Relaxed structures: P-4m2 Ga2AsP(001) [zincblende (100)] on R-3m NaInS2(10-14)

4 cells of Ga2AsP(001) on 2 of NaInS2(10-14), with [010] along [1-210]; the film is strained by +1.0% and −2.7% in the plane and +0.8% along its normal. The learned potential PET-MAD placed the film on the substrate, for up to three pairs of terminations. DFT then relaxed up to 6 Å on each side of the interface, with the rest of the substrate held and the rest of the film rigid, and the same atoms of each slab alone.

The interface (16 As, 32 Ga, 14 In, 14 Na, 16 P and 28 S atoms), relaxed in r2SCAN+rVV10:
120
Lattice="7.6152 0 0 0 7.9018 0 0 0 53.76" pbc="T T F"
S 1.908 6.941 7.272
S 5.716 6.941 7.272
Na 0.003 4.764 7.432
Na 3.811 4.764 7.432
S 1.902 2.556 7.57
S 5.71 2.556 7.57
In 0.003 0.693 7.707
In 3.81 0.693 7.707
S 0 0.837 10.243
S 3.808 0.837 10.243
In 1.904 2.686 10.22
In 5.712 2.686 10.22
Na 1.904 6.601 10.181
Na 5.712 6.601 10.181
S 0 4.488 10.312
S 3.808 4.488 10.312
S 1.904 2.686 12.879
S 5.711 2.686 12.879
Na 0 0.563 12.978
Na 3.808 0.563 12.978
In 0 4.514 12.978
In 3.808 4.514 12.978
S 1.904 6.342 13.077
S 5.711 6.342 13.077
S 0 4.521 15.619
S 3.808 4.521 15.619
Na 1.904 2.398 15.718
Na 5.711 2.398 15.718
In 1.904 6.348 15.718
In 5.711 6.348 15.718
S 0 0.275 15.816
S 3.808 0.275 15.816
S 1.904 6.355 18.359
S 5.711 6.355 18.359
In 0 0.281 18.458
In 3.808 0.281 18.458
Na 0 4.232 18.458
Na 3.808 4.232 18.458
S 1.904 2.109 18.556
S 5.711 2.109 18.556
S 0 0.297 21.082
S 3.807 0.268 21.07
In 1.954 2.108 21.202
In 5.661 2.108 21.202
Na 1.815 6.034 21.203
Na 5.8 6.034 21.203
S 3.808 4.002 21.347
S 0 3.809 21.379
Na 0 0.224 23.797
Na 3.808 7.627 23.769
S 2.086 2.09 23.906
S 5.528 2.09 23.906
In -0.001 3.672 24.023
In 3.808 4.301 24.028
S 1.682 5.796 24.005
S 5.932 5.796 24.005
Ga 3.805 1.782 25.888
Ga -0.001 6.069 25.886
P 7.614 0.297 26.649
P 0 3.901 26.648
P 3.805 3.941 26.635
P 3.806 7.56 26.633
Ga 1.898 3.921 28.037
Ga 5.714 3.921 28.036
Ga 1.9 7.886 28.007
Ga 5.713 7.886 28.006
As 1.897 5.909 29.45
As 5.716 5.909 29.448
As 1.917 1.948 29.462
As 5.696 1.948 29.461
Ga 3.807 1.962 30.947
Ga 7.614 1.959 30.926
Ga 3.807 5.902 30.925
Ga 7.614 5.9 30.934
P 0 3.931 32.262
P 3.808 3.931 32.262
P 0 7.882 32.262
P 3.808 7.882 32.262
Ga 1.904 3.931 33.641
Ga 5.712 3.931 33.641
Ga 1.904 7.882 33.641
Ga 5.712 7.882 33.641
As 1.904 1.955 35.066
As 5.711 1.955 35.066
As 1.904 5.906 35.066
As 5.711 5.906 35.066
Ga 0 1.956 36.542
Ga 3.808 1.956 36.542
Ga 0 5.906 36.542
Ga 3.808 5.906 36.542
P 0 3.931 37.868
P 3.808 3.931 37.868
P 0 7.882 37.868
P 3.808 7.882 37.868
Ga 1.904 3.931 39.248
Ga 5.712 3.931 39.248
Ga 1.904 7.882 39.248
Ga 5.712 7.882 39.248
As 1.904 1.955 40.672
As 5.711 1.955 40.672
As 1.904 5.906 40.672
As 5.711 5.906 40.672
Ga 0 1.956 42.149
Ga 3.808 1.956 42.149
Ga 0 5.906 42.149
Ga 3.808 5.906 42.149
P 3.805 3.941 43.462
P 7.612 3.921 43.462
P 3.804 7.872 43.462
P 7.613 7.891 43.462
Ga 1.902 3.933 44.867
Ga 5.708 3.932 44.868
Ga 1.901 7.883 44.868
Ga 5.709 7.884 44.867
As 2.257 1.957 46.38
As 5.353 1.957 46.375
As 1.545 5.908 46.375
As 6.064 5.908 46.38
Ga 7.613 1.955 46.526
Ga 3.805 5.905 46.526

The strained slab of P-4m2 Ga2AsP(001) [zincblende (100)] alone (16 As, 32 Ga and 16 P atoms), relaxed in r2SCAN+rVV10:
64
Lattice="7.6152 0 0 0 7.9018 0 0 0 33.6" pbc="T T F"
Ga 3.807 1.968 6.696
Ga 0 5.918 6.696
P 0 0.212 6.848
P 0.001 3.723 6.848
P 3.808 4.163 6.848
P 3.808 7.674 6.849
Ga 1.904 3.943 8.315
Ga 5.712 3.943 8.314
Ga 1.904 7.894 8.314
Ga 5.713 7.894 8.315
As 1.899 1.968 9.759
As 5.718 1.968 9.759
As 1.91 5.919 9.759
As 5.707 5.918 9.759
Ga 0.001 1.968 11.243
Ga 3.808 1.967 11.234
Ga 0.001 5.918 11.234
Ga 3.808 5.918 11.243
P 0 3.943 12.563
P 3.808 3.943 12.563
P 0 7.894 12.563
P 3.808 7.894 12.563
Ga 1.904 3.943 13.943
Ga 5.712 3.943 13.943
Ga 1.904 7.894 13.943
Ga 5.712 7.894 13.943
As 1.904 1.967 15.367
As 5.712 1.967 15.367
As 1.904 5.918 15.367
As 5.712 5.918 15.367
Ga 0 1.968 16.844
Ga 3.808 1.968 16.844
Ga 0 5.918 16.844
Ga 3.808 5.918 16.844
P 0 3.943 18.17
P 3.808 3.943 18.17
P 0 7.894 18.17
P 3.808 7.894 18.17
Ga 1.904 3.943 19.549
Ga 5.712 3.943 19.549
Ga 1.904 7.894 19.549
Ga 5.712 7.894 19.549
As 1.904 1.967 20.974
As 5.712 1.967 20.974
As 1.904 5.918 20.974
As 5.712 5.918 20.974
Ga 0 1.968 22.45
Ga 3.808 1.968 22.45
Ga 0 5.918 22.45
Ga 3.808 5.918 22.45
P 7.613 0.002 23.763
P 7.613 3.933 23.763
P 3.806 3.953 23.763
P 3.805 7.884 23.763
Ga 1.902 3.945 25.168
Ga 5.709 3.944 25.169
Ga 1.901 7.895 25.169
Ga 5.71 7.896 25.168
As 2.257 1.969 26.682
As 5.354 1.969 26.677
As 1.546 5.92 26.677
As 6.065 5.92 26.682
Ga 7.613 1.967 26.828
Ga 3.806 5.918 26.828

The interface (16 As, 32 Ga, 14 In, 14 Na, 16 P and 28 S atoms), relaxed in r2SCAN+rVV10:
120
Lattice="7.6152 0 0 0 7.9018 0 0 0 53.76" pbc="T T F"
S 1.908 6.941 7.2
S 5.716 6.941 7.2
Na 0.003 4.764 7.36
Na 3.811 4.764 7.36
S 1.902 2.556 7.498
S 5.71 2.556 7.498
In 0.003 0.693 7.635
In 3.81 0.693 7.635
In 1.904 2.686 10.148
In 5.712 2.686 10.148
Na 1.904 6.601 10.108
Na 5.712 6.601 10.108
S 0 0.837 10.171
S 3.808 0.837 10.171
S 0 4.488 10.239
S 3.808 4.488 10.239
S 1.904 2.686 12.807
S 5.711 2.686 12.807
Na 0 0.563 12.906
Na 3.808 0.563 12.906
In 0 4.514 12.906
In 3.808 4.514 12.906
S 1.904 6.342 13.005
S 5.711 6.342 13.005
S 0 4.521 15.547
S 3.808 4.521 15.547
Na 1.904 2.398 15.646
Na 5.711 2.398 15.646
In 1.904 6.348 15.646
In 5.711 6.348 15.646
S 0 0.275 15.744
S 3.808 0.275 15.744
S 1.904 6.355 18.287
S 5.711 6.355 18.287
In 0 0.281 18.386
In 3.808 0.281 18.386
Na 0 4.232 18.386
Na 3.808 4.232 18.386
S 1.904 2.109 18.484
S 5.711 2.109 18.484
S 0.001 0.302 21.016
S 3.796 0.275 21.009
In 1.941 2.111 21.113
In 5.666 2.123 21.152
S 0.014 3.846 21.25
Na 5.775 6.043 21.15
Na 1.822 6.051 21.167
S 3.776 3.998 21.263
Na 7.59 0.188 23.76
S 5.563 2.132 23.767
Na 3.806 7.695 23.762
S 2.043 2.096 23.88
In 7.589 3.737 23.887
In 3.789 4.209 23.945
S 1.655 5.765 24
S 5.855 5.795 23.971
Ga 7.483 6.017 25.936
Ga 3.401 1.79 26.09
As 7.479 0.364 26.694
As 7.479 3.733 26.685
As 3.669 4.076 26.701
As 3.653 7.44 26.695
Ga 1.734 3.927 28.213
Ga 5.583 3.888 28.202
Ga 1.735 7.855 28.196
Ga 5.57 7.875 28.166
P 1.788 1.94 29.534
P 5.554 1.927 29.537
P 1.745 5.891 29.545
P 5.589 5.887 29.511
Ga 3.669 1.943 30.928
Ga 7.479 1.939 30.901
Ga 3.678 5.885 30.898
Ga 7.463 5.883 30.923
As 3.669 3.913 32.333
As 7.476 3.913 32.333
As 3.669 7.863 32.333
As 7.476 7.863 32.333
Ga 1.765 3.913 33.81
Ga 5.572 3.913 33.81
Ga 1.765 7.864 33.81
Ga 5.572 7.864 33.81
P 1.765 1.937 35.136
P 5.572 1.937 35.136
P 1.765 5.888 35.136
P 5.572 5.888 35.136
Ga 3.669 1.937 36.516
Ga 7.476 1.937 36.516
Ga 3.669 5.888 36.516
Ga 7.476 5.888 36.516
As 3.669 3.913 37.94
As 7.476 3.913 37.94
As 3.669 7.863 37.94
As 7.476 7.863 37.94
Ga 1.765 3.913 39.416
Ga 5.572 3.913 39.416
Ga 1.765 7.864 39.416
Ga 5.572 7.864 39.416
P 1.765 1.937 40.743
P 5.572 1.937 40.743
P 1.765 5.888 40.743
P 5.572 5.888 40.743
Ga 3.669 1.937 42.122
Ga 7.476 1.937 42.122
Ga 3.669 5.888 42.122
Ga 7.476 5.888 42.122
As 3.669 3.915 43.528
As 7.477 3.91 43.53
As 3.67 7.861 43.53
As 7.477 7.866 43.528
Ga 1.766 3.915 45.029
Ga 5.572 3.913 45.029
Ga 1.765 7.864 45.029
Ga 5.574 7.866 45.029
P 2.029 1.938 46.438
P 5.303 1.94 46.439
P 1.495 5.891 46.439
P 5.837 5.889 46.438
Ga 7.474 1.938 46.582
Ga 3.666 5.888 46.582

The strained slab of P-4m2 Ga2AsP(001) [zincblende (100)] alone (16 As, 32 Ga and 16 P atoms), relaxed in r2SCAN+rVV10:
64
Lattice="7.6152 0 0 0 7.9018 0 0 0 33.6" pbc="T T F"
Ga 3.649 1.954 6.711
Ga 7.456 5.905 6.71
As 7.457 0.302 6.85
As 7.457 3.606 6.85
As 3.649 4.253 6.851
As 3.65 7.557 6.851
Ga 1.746 3.929 8.428
Ga 5.553 3.929 8.428
Ga 1.745 7.88 8.428
Ga 5.554 7.88 8.428
P 1.754 1.953 9.777
P 5.545 1.954 9.777
P 1.738 5.905 9.777
P 5.562 5.904 9.777
Ga 3.65 1.954 11.162
Ga 7.458 1.954 11.151
Ga 3.65 5.904 11.151
Ga 7.457 5.905 11.162
As 3.65 3.929 12.576
As 7.457 3.929 12.576
As 3.65 7.88 12.576
As 7.457 7.88 12.576
Ga 1.746 3.929 14.053
Ga 5.553 3.929 14.053
Ga 1.746 7.88 14.053
Ga 5.553 7.88 14.053
P 1.746 1.954 15.379
P 5.553 1.954 15.379
P 1.746 5.905 15.379
P 5.553 5.905 15.379
Ga 3.65 1.954 16.759
Ga 7.457 1.954 16.759
Ga 3.65 5.905 16.759
Ga 7.457 5.905 16.759
As 3.65 3.929 18.183
As 7.457 3.929 18.183
As 3.65 7.88 18.183
As 7.457 7.88 18.183
Ga 1.746 3.929 19.659
Ga 5.553 3.929 19.659
Ga 1.746 7.88 19.659
Ga 5.553 7.88 19.659
P 1.746 1.954 20.986
P 5.553 1.954 20.986
P 1.746 5.905 20.986
P 5.553 5.905 20.986
Ga 3.65 1.954 22.365
Ga 7.457 1.954 22.365
Ga 3.65 5.905 22.365
Ga 7.457 5.905 22.365
As 3.65 3.932 23.771
As 7.458 3.926 23.773
As 3.651 7.877 23.773
As 7.458 7.882 23.771
Ga 1.747 3.931 25.272
Ga 5.553 3.929 25.272
Ga 1.745 7.88 25.272
Ga 5.554 7.882 25.272
P 2.01 1.955 26.681
P 5.284 1.957 26.682
P 1.476 5.908 26.682
P 5.818 5.906 26.681
Ga 7.455 1.954 26.825
Ga 3.647 5.905 26.825
